Relaxed structures from a DFT study of Hf(NMe2)4 adsorbed on fluorinated rutile TiO2(110), with 5.2 terminal F and 5.2 bridging F per nm²

They can include metastable forms and reference structures, such as a clean host or a free molecule. Learned potentials proposed many of the starting structures, and made any amorphous part.

A slab (C8F12H36HfN4O72Ti36), relaxed in r2SCAN+rVV10 with the first 54 atoms held:
169
Lattice="10.9719 0 0 3.3121 10.4601 0 0 0 35" pbc="T T F"
H 0.694 0.504 5
H 3.074 2.247 5
H 5.455 3.991 5
H 7.835 5.734 5
H 10.216 7.477 5
H 12.597 9.221 5
H 6.2 1.511 5.433
O 2.484 1.582 5.391
O 4.865 3.325 5.391
H 8.581 3.255 5.433
H 10.962 4.998 5.433
O 7.245 5.068 5.391
H 2.371 6.741 5.433
O 9.626 6.812 5.391
H 4.751 8.485 5.433
O 12.007 8.555 5.391
H 7.132 10.228 5.433
O 3.415 10.299 5.391
O 6.676 0.872 6.001
O 9.057 2.615 6.001
O 11.438 4.358 6.001
O 2.846 6.102 6.001
O 5.227 7.845 6.001
O 7.608 9.588 6.001
Ti 0 0 7.27
Ti 5.486 0 7.27
O 9.032 0.152 7.27
O 4.321 1.591 7.27
Ti 2.381 1.743 7.27
Ti 7.867 1.743 7.27
O 11.413 1.895 7.27
O 6.701 3.335 7.27
Ti 4.761 3.487 7.27
Ti 10.247 3.487 7.27
O 2.821 3.639 7.27
O 9.082 5.078 7.27
Ti 1.656 5.23 7.27
Ti 7.142 5.23 7.27
O 5.202 5.382 7.27
O 11.463 6.821 7.27
Ti 4.037 6.973 7.27
Ti 9.523 6.973 7.27
O 7.583 7.125 7.27
O 2.871 8.565 7.27
Ti 6.417 8.717 7.27
Ti 11.903 8.717 7.27
O 9.963 8.869 7.27
O 5.252 10.308 7.27
O 6.676 0.872 8.538
O 9.057 2.615 8.538
O 11.438 4.358 8.538
O 2.846 6.102 8.538
O 5.227 7.845 8.538
O 7.608 9.588 8.538
O 2.398 1.733 9.302
O 4.78 3.475 9.305
O 7.163 5.221 9.312
O 9.542 6.963 9.312
O 11.925 8.709 9.305
O 3.335 10.45 9.302
O 8.625 0.721 10.536
Ti 1.21 0.863 10.474
Ti 6.69 0.862 10.476
O 4.757 1.005 10.548
O 11.007 2.461 10.538
Ti 9.07 2.603 10.476
Ti 3.653 2.652 10.542
O 2.413 4.204 10.537
Ti 11.453 4.348 10.476
O 4.792 5.95 10.537
Ti 2.861 6.091 10.473
Ti 8.352 6.093 10.537
O 11.902 6.235 10.55
O 7.175 7.697 10.54
Ti 5.24 7.835 10.476
O 3.31 7.981 10.55
O 9.556 9.438 10.542
Ti 13.052 9.535 10.542
Ti 7.623 9.58 10.476
O 7.138 2.747 10.554
Ti 6.001 4.373 10.642
O 9.52 4.489 10.553
Ti 10.704 7.814 10.643
O 5.688 9.724 10.551
O 0.013 0.007 11.848
O 2.397 1.725 11.849
O 4.769 3.478 11.849
O 11.926 8.714 11.849
O 7.153 5.225 11.852
O 9.542 6.967 11.851
O 6.695 0.859 12.53
O 9.066 2.598 12.524
O 11.457 4.354 12.515
O 2.865 6.088 12.521
O 5.245 7.822 12.515
O 7.636 9.579 12.524
Ti 2.411 1.744 13.708
Ti 7.865 1.754 13.717
Ti 10.278 3.455 13.699
Ti 12.623 5.249 13.704
Ti 4.075 6.933 13.704
Ti 6.421 8.727 13.698
Ti 3.315 10.439 13.706
Ti 8.832 10.429 13.717
O 9.035 0.163 13.836
O 4.352 1.558 13.83
O 11.425 1.929 13.79
O 6.732 3.294 13.832
O 9.107 5.043 13.818
O 5.189 5.388 13.821
O 11.51 6.794 13.814
O 7.592 7.139 13.823
O 2.919 8.551 13.847
O 9.969 8.888 13.837
O 5.275 10.252 13.783
O 2.809 3.63 13.855
Ti 7.174 5.23 13.934
Ti 9.525 6.953 13.934
Ti 4.767 3.465 13.955
Ti 11.932 8.718 13.955
F 9.086 2.599 15.047
F 11.427 4.373 15.019
F 2.862 6.092 15.041
F 5.269 7.812 15.018
F 7.611 9.585 15.047
F 6.692 0.862 15.058
F 0.061 0.178 15.701
F 2.361 1.53 15.703
F 4.771 3.474 15.732
F 7.138 5.23 15.707
F 9.567 6.946 15.707
F 11.937 8.697 15.732
H 2.621 3.63 17.038
H 9.065 0.792 17.12
H 4.329 0.958 17.141
H 12.366 4.92 17.13
H 4.358 7.252 17.137
H 3.122 8.534 17.057
Hf 1.209 0.855 17.348
H 10.16 4.44 17.343
H 6.563 7.746 17.332
N 11.653 2.984 17.54
N 5.062 9.192 17.543
C 1.732 3.974 17.569
C 4.017 8.195 17.58
H 9.589 2.861 17.91
H 7.129 9.33 17.893
C 10.409 3.571 17.969
C 6.314 8.614 17.96
C 9.172 0.387 18.127
H 12.101 9.818 18.11
C 4.21 1.347 18.152
H 4.584 2.381 18.153
N 10.552 0.407 18.557
N 2.828 1.308 18.571
H 2.027 4.212 18.606
H 3.732 7.955 18.62
H 4.849 0.767 18.834
H 8.533 0.964 18.812
H 10.471 3.947 19.005
H 6.265 8.239 18.997
C 2.665 1.813 19.91
C 14.009 10.348 19.892
H 3.133 2.804 20.01
H 13.529 9.362 19.979
H 1.61 1.914 20.17
H 4.089 10.231 20.16
H 10.215 0.543 20.633
H 3.15 1.156 20.648

A slab (C8F12H36HfN4O72Ti36), relaxed in r2SCAN+rVV10 with the first 54 atoms held:
169
Lattice="10.9719 0 0 3.3121 10.4601 0 0 0 35" pbc="T T F"
H 0.694 0.504 5
H 3.074 2.247 5
H 5.455 3.991 5
H 7.835 5.734 5
H 10.216 7.477 5
H 12.597 9.221 5
H 6.2 1.511 5.433
O 2.484 1.582 5.391
O 4.865 3.325 5.391
H 8.581 3.255 5.433
H 10.962 4.998 5.433
O 7.245 5.068 5.391
H 2.371 6.741 5.433
O 9.626 6.812 5.391
H 4.751 8.485 5.433
O 12.007 8.555 5.391
H 7.132 10.228 5.433
O 3.415 10.299 5.391
O 6.676 0.872 6.001
O 9.057 2.615 6.001
O 11.438 4.358 6.001
O 2.846 6.102 6.001
O 5.227 7.845 6.001
O 7.608 9.588 6.001
Ti 0 0 7.27
Ti 5.486 0 7.27
O 9.032 0.152 7.27
O 4.321 1.591 7.27
Ti 2.381 1.743 7.27
Ti 7.867 1.743 7.27
O 11.413 1.895 7.27
O 6.701 3.335 7.27
Ti 4.761 3.487 7.27
Ti 10.247 3.487 7.27
O 2.821 3.639 7.27
O 9.082 5.078 7.27
Ti 1.656 5.23 7.27
Ti 7.142 5.23 7.27
O 5.202 5.382 7.27
O 11.463 6.821 7.27
Ti 4.037 6.973 7.27
Ti 9.523 6.973 7.27
O 7.583 7.125 7.27
O 2.871 8.565 7.27
Ti 6.417 8.717 7.27
Ti 11.903 8.717 7.27
O 9.963 8.869 7.27
O 5.252 10.308 7.27
O 6.676 0.872 8.538
O 9.057 2.615 8.538
O 11.438 4.358 8.538
O 2.846 6.102 8.538
O 5.227 7.845 8.538
O 7.608 9.588 8.538
O 2.401 1.73 9.305
O 4.779 3.476 9.306
O 7.162 5.22 9.311
O 9.543 6.963 9.311
O 11.927 8.707 9.306
O 3.334 10.452 9.306
O 8.628 0.72 10.536
Ti 1.211 0.866 10.48
Ti 6.689 0.856 10.472
O 4.756 1.005 10.55
O 11.008 2.46 10.538
Ti 3.656 2.649 10.544
Ti 9.064 2.607 10.476
O 2.414 4.205 10.536
Ti 11.454 4.342 10.476
O 4.794 5.95 10.541
Ti 2.859 6.088 10.477
Ti 8.353 6.094 10.54
O 7.172 7.694 10.539
Ti 5.234 7.836 10.476
O 3.309 7.979 10.549
O 9.557 9.438 10.536
Ti 13.054 9.538 10.54
Ti 7.62 9.575 10.475
O 7.139 2.747 10.55
Ti 6.003 4.375 10.637
O 9.524 4.49 10.552
O 11.902 6.234 10.556
Ti 10.705 7.812 10.637
O 5.688 9.725 10.55
O 4.772 3.474 11.85
O 9.538 6.97 11.849
O 11.923 8.719 11.848
O 2.383 1.742 11.857
O 7.158 5.221 11.85
O 3.341 10.448 11.857
O 6.698 0.858 12.518
O 9.074 2.601 12.516
O 11.464 4.344 12.524
O 2.867 6.086 12.528
O 5.238 7.827 12.522
O 7.631 9.575 12.511
Ti 2.411 1.741 13.716
Ti 7.867 1.758 13.702
Ti 10.279 3.459 13.704
Ti 1.662 5.238 13.717
Ti 4.066 6.941 13.719
Ti 6.424 8.717 13.695
Ti 3.321 10.438 13.714
Ti 8.836 10.421 13.7
O 4.333 1.549 13.848
O 11.393 1.896 13.816
O 6.729 3.291 13.808
O 2.824 3.647 13.839
O 9.123 5.049 13.817
O 5.197 5.392 13.835
O 11.504 6.787 13.826
O 7.579 7.13 13.82
O 2.903 8.53 13.829
O 9.97 8.889 13.808
O 5.311 10.281 13.801
O 9.06 0.172 13.855
Ti 4.768 3.468 13.944
Ti 7.172 5.227 13.933
Ti 9.531 6.952 13.932
Ti 11.933 8.713 13.938
F 6.695 0.86 15.038
F 9.051 2.633 15.021
F 11.457 4.339 15.044
F 5.243 7.846 15.041
F 7.648 9.547 15.012
F 2.863 6.091 15.055
F 2.23 1.766 15.737
F 4.799 3.455 15.725
F 7.172 5.191 15.706
F 9.534 6.987 15.704
F 11.896 8.72 15.718
F 3.525 10.376 15.73
H 9.071 0.367 17.124
H 4.387 1.313 17.087
H 8.27 1.949 17.22
H 9.47 3.87 17.188
H 7.351 8.272 17.158
H 8.52 10.204 17.189
Hf 1.244 0.807 17.343
H 13.473 8.885 17.304
H 3.268 3.197 17.404
N 10.357 1.994 17.473
N 6.435 10.132 17.46
C 4.392 0.351 17.6
C 9.082 1.334 17.628
H 11.198 3.906 17.614
H 5.629 8.204 17.6
C 10.255 3.391 17.791
C 6.565 8.734 17.771
C 2.856 8.797 18.327
C 2.917 3.244 18.432
H 3.281 7.792 18.464
H 2.494 4.244 18.61
N 3.836 9.814 18.646
H 4.64 0.531 18.659
H 8.841 1.166 18.692
N 1.938 2.218 18.713
H 9.965 3.555 18.845
H 6.866 8.571 18.822
H 12.958 8.87 18.998
H 3.789 3.144 19.095
C 4.418 9.577 19.945
C 1.342 2.411 20.012
H 4.806 8.55 20.016
H 11.919 3.433 20.11
H 5.242 10.263 20.141
H 11.494 1.713 20.178
H 3.668 9.689 20.742
H 2.085 2.28 20.812

A slab (C8F12H36HfN4O72Ti36), relaxed in r2SCAN+rVV10 with the first 54 atoms held:
169
Lattice="10.9719 0 0 3.3121 10.4601 0 0 0 35" pbc="T T F"
H 0.694 0.504 5
H 3.074 2.247 5
H 5.455 3.991 5
H 7.835 5.734 5
H 10.216 7.477 5
H 12.597 9.221 5
H 6.2 1.511 5.433
O 2.484 1.582 5.391
O 4.865 3.325 5.391
H 8.581 3.255 5.433
H 10.962 4.998 5.433
O 7.245 5.068 5.391
H 2.371 6.741 5.433
O 9.626 6.812 5.391
H 4.751 8.485 5.433
O 12.007 8.555 5.391
H 7.132 10.228 5.433
O 3.415 10.299 5.391
O 6.676 0.872 6.001
O 9.057 2.615 6.001
O 11.438 4.358 6.001
O 2.846 6.102 6.001
O 5.227 7.845 6.001
O 7.608 9.588 6.001
Ti 0 0 7.27
Ti 5.486 0 7.27
O 9.032 0.152 7.27
O 4.321 1.591 7.27
Ti 2.381 1.743 7.27
Ti 7.867 1.743 7.27
O 11.413 1.895 7.27
O 6.701 3.335 7.27
Ti 4.761 3.487 7.27
Ti 10.247 3.487 7.27
O 2.821 3.639 7.27
O 9.082 5.078 7.27
Ti 1.656 5.23 7.27
Ti 7.142 5.23 7.27
O 5.202 5.382 7.27
O 11.463 6.821 7.27
Ti 4.037 6.973 7.27
Ti 9.523 6.973 7.27
O 7.583 7.125 7.27
O 2.871 8.565 7.27
Ti 6.417 8.717 7.27
Ti 11.903 8.717 7.27
O 9.963 8.869 7.27
O 5.252 10.308 7.27
O 6.676 0.872 8.538
O 9.057 2.615 8.538
O 11.438 4.358 8.538
O 2.846 6.102 8.538
O 5.227 7.845 8.538
O 7.608 9.588 8.538
O 2.404 1.728 9.297
O 4.786 3.471 9.3
O 7.164 5.225 9.293
O 9.542 6.964 9.297
O 11.919 8.715 9.292
O 3.337 10.444 9.297
O 11.011 2.468 10.516
Ti 3.595 2.623 10.531
Ti 9.082 2.608 10.456
O 2.414 4.206 10.527
Ti 11.446 4.354 10.484
O 9.528 4.502 10.534
O 4.789 5.942 10.519
Ti 2.873 6.089 10.475
Ti 8.324 6.088 10.501
O 11.896 6.233 10.539
O 7.172 7.696 10.547
Ti 5.236 7.843 10.454
Ti 10.781 7.855 10.528
O 3.303 7.973 10.528
O 9.56 9.438 10.528
O 8.628 0.726 10.553
Ti 1.235 0.875 10.594
Ti 6.678 0.856 10.557
O 4.761 1 10.55
O 7.147 2.748 10.562
Ti 5.97 4.336 10.632
Ti 7.652 9.587 10.566
Ti 13.15 9.613 10.571
O 5.696 9.718 10.577
O 0.005 0.01 11.824
O 2.408 1.735 11.839
O 4.778 3.463 11.841
O 7.172 5.218 11.817
O 11.915 8.687 11.83
O 9.529 7.006 11.851
O 9.137 2.652 12.482
O 11.463 4.333 12.519
O 2.851 6.073 12.509
O 5.187 7.78 12.458
O 6.68 0.834 12.553
O 7.685 9.587 12.579
Ti 7.9 1.699 13.515
Ti 6.458 8.677 13.504
O 6.751 3.328 13.734
Ti 1.72 5.142 13.672
Ti 4.094 6.893 13.713
Ti 9.559 6.909 13.717
O 7.545 7.112 13.714
O 2.932 8.538 13.745
O 5.267 10.268 13.74
O 9.036 0.141 13.8
O 11.416 1.908 13.796
Ti 10.32 3.399 13.753
O 2.845 3.628 13.787
O 9.146 5.09 13.841
O 5.201 5.383 13.794
O 11.447 6.766 13.791
Ti 12.011 8.659 13.845
Ti 2.473 1.665 13.875
Ti 4.844 3.4 13.903
Ti 7.181 5.221 13.89
O 9.991 8.963 13.924
Ti 3.35 10.426 13.905
O 4.385 1.511 13.954
Ti 8.909 10.326 14.364
F 5.217 7.811 14.948
F 9.087 2.628 14.99
F 11.491 4.332 15.034
F 2.846 6.09 15.017
F 6.862 1.144 15.051
F 7.332 9.402 15.091
F 12.108 8.483 15.622
F 2.313 1.712 15.656
F 4.817 3.548 15.676
F 7.192 5.231 15.67
F 9.267 7.268 15.658
F 3.328 10.439 15.678
H 7.878 0.114 16.609
H 4.089 0.831 16.574
N 9.111 10.002 16.571
H 10.948 6.189 16.842
H 5.615 1.637 16.945
H 4.663 8.764 16.92
C 5.047 0.713 17.079
H 4.928 6.35 17.107
C 10.451 10.02 17.187
H 10.25 4.627 17.302
H 10.85 9.005 17.284
H 5.967 9.839 17.399
Hf 8.38 8.031 17.466
N 6.389 7.775 17.636
C 5.468 8.899 17.646
C 10.485 5.64 17.66
H 6.377 5.68 17.851
C 5.692 6.525 17.874
H 4.856 0.594 18.15
N 9.301 6.308 18.141
H 7.078 0.01 18.18
H 11.227 5.528 18.465
H 5 9.013 18.635
H 5.184 6.546 18.85
H 8.477 4.613 19.077
C 8.765 5.649 19.31
N 8.679 8.813 19.381
H 10.668 8.139 19.516
H 7.887 6.172 19.692
H 6.772 9.657 19.671
H 9.51 5.603 20.119
C 9.912 8.645 20.116
C 7.699 9.476 20.21
H 10.319 9.612 20.448
H 8.074 10.444 20.578
H 9.749 8.044 21.024
H 7.461 8.875 21.102

A slab (C8F12H36HfN4O72Ti36), relaxed in r2SCAN+rVV10 with the first 54 atoms held:
169
Lattice="10.9719 0 0 3.3121 10.4601 0 0 0 35" pbc="T T F"
H 0.694 0.504 5
H 3.074 2.247 5
H 5.455 3.991 5
H 7.835 5.734 5
H 10.216 7.477 5
H 12.597 9.221 5
H 6.2 1.511 5.433
O 2.484 1.582 5.391
O 4.865 3.325 5.391
H 8.581 3.255 5.433
H 10.962 4.998 5.433
O 7.245 5.068 5.391
H 2.371 6.741 5.433
O 9.626 6.812 5.391
H 4.751 8.485 5.433
O 12.007 8.555 5.391
H 7.132 10.228 5.433
O 3.415 10.299 5.391
O 6.676 0.872 6.001
O 9.057 2.615 6.001
O 11.438 4.358 6.001
O 2.846 6.102 6.001
O 5.227 7.845 6.001
O 7.608 9.588 6.001
Ti 0 0 7.27
Ti 5.486 0 7.27
O 9.032 0.152 7.27
O 4.321 1.591 7.27
Ti 2.381 1.743 7.27
Ti 7.867 1.743 7.27
O 11.413 1.895 7.27
O 6.701 3.335 7.27
Ti 4.761 3.487 7.27
Ti 10.247 3.487 7.27
O 2.821 3.639 7.27
O 9.082 5.078 7.27
Ti 1.656 5.23 7.27
Ti 7.142 5.23 7.27
O 5.202 5.382 7.27
O 11.463 6.821 7.27
Ti 4.037 6.973 7.27
Ti 9.523 6.973 7.27
O 7.583 7.125 7.27
O 2.871 8.565 7.27
Ti 6.417 8.717 7.27
Ti 11.903 8.717 7.27
O 9.963 8.869 7.27
O 5.252 10.308 7.27
O 6.676 0.872 8.538
O 9.057 2.615 8.538
O 11.438 4.358 8.538
O 2.846 6.102 8.538
O 5.227 7.845 8.538
O 7.608 9.588 8.538
O 2.398 1.732 9.305
O 4.782 3.477 9.302
O 7.164 5.223 9.31
O 9.542 6.964 9.319
O 11.923 8.707 9.318
O 3.33 10.45 9.309
O 8.624 0.722 10.545
Ti 1.141 0.814 10.531
Ti 6.688 0.866 10.475
O 11.007 2.462 10.537
Ti 3.593 2.61 10.454
Ti 9.072 2.605 10.474
O 2.416 4.202 10.537
Ti 11.45 4.348 10.474
Ti 6.044 4.405 10.541
O 4.795 5.949 10.538
Ti 2.863 6.091 10.474
O 7.173 7.695 10.545
Ti 5.241 7.838 10.476
Ti 10.723 7.83 10.547
O 9.552 9.44 10.544
Ti 7.62 9.577 10.476
O 5.688 9.726 10.549
O 4.753 1.01 10.551
O 7.136 2.751 10.552
O 9.519 4.491 10.555
O 11.901 6.233 10.557
O 3.309 7.979 10.557
Ti 13.065 9.547 10.635
Ti 8.382 6.116 10.651
O 4.767 3.48 11.841
O 0.023 0.001 11.854
O 2.4 1.743 11.854
O 7.152 5.219 11.854
O 9.536 6.967 11.862
O 11.915 8.714 11.855
O 6.694 0.863 12.52
O 9.082 2.606 12.531
O 11.447 4.34 12.526
O 2.871 6.088 12.52
O 5.249 7.838 12.531
O 7.619 9.571 12.528
Ti 2.397 1.732 13.685
Ti 7.897 1.714 13.708
Ti 4.789 3.491 13.673
Ti 10.246 3.497 13.72
Ti 1.676 5.219 13.692
Ti 4.042 6.986 13.712
Ti 6.447 8.688 13.725
Ti 8.806 10.457 13.702
O 9.033 0.175 13.818
O 4.363 1.564 13.814
O 6.721 3.297 13.843
O 2.818 3.654 13.821
O 9.111 5.035 13.844
O 5.199 5.389 13.841
O 11.498 6.788 13.826
O 2.907 8.525 13.81
O 9.957 8.882 13.832
O 5.297 10.29 13.849
O 11.433 1.914 13.877
O 7.572 7.136 13.851
Ti 11.911 8.704 13.941
Ti 3.342 10.456 13.898
Ti 7.145 5.21 13.979
Ti 9.546 6.972 13.951
F 6.692 0.85 15.04
F 2.856 6.09 15.045
F 9.073 2.599 15.066
F 11.469 4.36 15.062
F 5.233 7.841 15.063
F 7.622 9.595 15.061
F 4.686 3.461 15.729
F 9.544 6.957 15.727
F 11.92 8.723 15.717
F 3.307 10.397 15.699
F 2.558 1.796 15.782
F 7.141 5.193 15.757
H 11.477 1.797 16.629
H 7.254 1.351 17.193
H 10.972 3.382 17.191
H 1.374 0.045 17.254
Hf 3.758 2.565 17.299
H 2.71 5.164 17.281
H 9.288 9.846 17.378
C 11.306 2.397 17.511
H 6.548 2.944 17.474
H 4.196 6.062 17.548
N 5.233 1.308 17.809
C 6.565 1.91 17.833
H 7.626 9.883 17.942
C 3.482 5.381 18.03
H 10.528 1.941 18.13
C 8.604 10.347 18.074
C 1.592 0.104 18.314
N 1.578 2.619 18.276
N 4.126 4.165 18.493
N 2.314 1.343 18.648
H 5.563 9.74 18.58
H 0.667 0.011 18.89
H 6.976 1.913 18.854
H 2.991 5.926 18.852
H 11.766 4.375 19.006
H 5.912 5.088 19.147
H 8.963 10.137 19.094
C 1.246 3.477 19.422
C 5.109 4.431 19.514
H 5.567 3.504 19.861
C 2.763 1.294 20.046
H 2.14 3.772 19.961
H 3.408 0.421 20.124
H 11.491 3 20.086
H 3.356 2.169 20.294
H 4.653 4.933 20.384
H 1.927 1.186 20.745

A slab (C8F12H36HfN4O72Ti36), relaxed in r2SCAN+rVV10 with the first 54 atoms held:
169
Lattice="10.9719 0 0 3.3121 10.4601 0 0 0 35" pbc="T T F"
H 0.694 0.504 5
H 3.074 2.247 5
H 5.455 3.991 5
H 7.835 5.734 5
H 10.216 7.477 5
H 12.597 9.221 5
H 6.2 1.511 5.433
O 2.484 1.582 5.391
O 4.865 3.325 5.391
H 8.581 3.255 5.433
H 10.962 4.998 5.433
O 7.245 5.068 5.391
H 2.371 6.741 5.433
O 9.626 6.812 5.391
H 4.751 8.485 5.433
O 12.007 8.555 5.391
H 7.132 10.228 5.433
O 3.415 10.299 5.391
O 6.676 0.872 6.001
O 9.057 2.615 6.001
O 11.438 4.358 6.001
O 2.846 6.102 6.001
O 5.227 7.845 6.001
O 7.608 9.588 6.001
Ti 0 0 7.27
Ti 5.486 0 7.27
O 9.032 0.152 7.27
O 4.321 1.591 7.27
Ti 2.381 1.743 7.27
Ti 7.867 1.743 7.27
O 11.413 1.895 7.27
O 6.701 3.335 7.27
Ti 4.761 3.487 7.27
Ti 10.247 3.487 7.27
O 2.821 3.639 7.27
O 9.082 5.078 7.27
Ti 1.656 5.23 7.27
Ti 7.142 5.23 7.27
O 5.202 5.382 7.27
O 11.463 6.821 7.27
Ti 4.037 6.973 7.27
Ti 9.523 6.973 7.27
O 7.583 7.125 7.27
O 2.871 8.565 7.27
Ti 6.417 8.717 7.27
Ti 11.903 8.717 7.27
O 9.963 8.869 7.27
O 5.252 10.308 7.27
O 6.676 0.872 8.538
O 9.057 2.615 8.538
O 11.438 4.358 8.538
O 2.846 6.102 8.538
O 5.227 7.845 8.538
O 7.608 9.588 8.538
O 2.405 1.729 9.304
O 4.786 3.476 9.306
O 7.165 5.217 9.312
O 9.544 6.961 9.319
O 11.924 8.704 9.319
O 3.33 10.444 9.309
O 8.626 0.719 10.541
Ti 1.14 0.808 10.534
Ti 6.693 0.862 10.47
O 11.01 2.46 10.532
Ti 3.597 2.605 10.456
Ti 9.074 2.605 10.474
O 2.42 4.199 10.535
Ti 11.456 4.342 10.478
Ti 6.043 4.4 10.543
O 4.795 5.943 10.536
Ti 2.861 6.089 10.477
O 7.174 7.691 10.539
Ti 5.242 7.829 10.474
Ti 10.738 7.839 10.54
O 9.555 9.438 10.54
Ti 7.62 9.575 10.47
O 4.756 1.007 10.553
O 7.139 2.749 10.555
O 9.523 4.49 10.562
Ti 8.395 6.121 10.643
O 11.903 6.23 10.56
O 3.31 7.975 10.561
O 5.689 9.721 10.554
Ti 13.083 9.555 10.654
O 2.396 1.749 11.845
O 0.02 -0.001 11.851
O 4.772 3.472 11.86
O 7.148 5.226 11.858
O 9.538 6.968 11.86
O 11.918 8.709 11.862
O 6.707 0.855 12.515
O 9.093 2.598 12.527
O 11.467 4.328 12.532
O 2.874 6.074 12.529
O 5.245 7.813 12.528
O 7.625 9.558 12.513
Ti 2.391 1.717 13.668
Ti 7.915 1.708 13.698
Ti 4.803 3.457 13.698
Ti 10.258 3.491 13.728
Ti 1.687 5.197 13.716
Ti 4.043 6.967 13.721
Ti 6.443 8.674 13.708
Ti 8.812 10.444 13.672
O 9.039 0.166 13.836
O 4.354 1.536 13.782
O 6.743 3.298 13.825
O 9.121 5.033 13.832
O 11.501 6.777 13.831
O 7.58 7.138 13.83
O 2.918 8.524 13.833
O 9.965 8.883 13.84
O 5.292 10.277 13.828
O 11.434 1.905 13.86
O 2.841 3.638 13.869
Ti 7.149 5.206 13.933
O 5.188 5.361 13.879
Ti 9.551 6.963 13.941
Ti 11.923 8.687 13.938
Ti 3.346 10.453 13.969
F 6.681 0.881 15.036
F 7.607 9.6 15.035
F 9.069 2.597 15.06
F 11.463 4.341 15.063
F 2.851 6.092 15.053
F 5.249 7.831 15.059
F 7.167 5.238 15.724
F 9.533 6.969 15.723
F 11.921 8.713 15.721
F 3.344 10.444 15.746
F 2.523 1.718 15.75
F 4.846 3.204 15.789
H 9.771 9.782 16.615
H 8.327 8.987 17.242
H 6.845 1.709 17.286
Hf 3.599 2.45 17.289
H 6.666 4.025 17.335
H 4.519 5.423 17.31
H 5.947 10.132 17.289
H 11.962 5.176 17.426
H 2.997 6.297 17.394
C 9.127 9.681 17.482
N 2.839 4.236 17.792
N 5.239 0.531 17.855
C 3.575 5.491 17.854
H 11.841 3.506 17.99
C 1.429 4.436 18.104
H 4.423 10.254 18.149
C 6.273 1.498 18.19
H 9.726 9.276 18.305
C 5.504 10.406 18.25
C 6.492 3.88 18.398
N 2.5 1.325 18.607
N 5.584 2.734 18.615
H 4.673 0.371 18.685
H 6.044 4.78 18.813
H 7.446 3.695 18.905
H 3.784 5.786 18.895
H 6.965 1.151 18.976
H 5.873 9.696 19.011
H 12.265 4.8 19.134
H 0.77 1.59 19.792
C 1.865 1.687 19.852
C 5.232 2.673 20.047
H 2.095 2.718 20.122
H 4.646 1.78 20.261
H 4.626 3.543 20.299
H 2.194 1.036 20.679
H 6.14 2.672 20.661
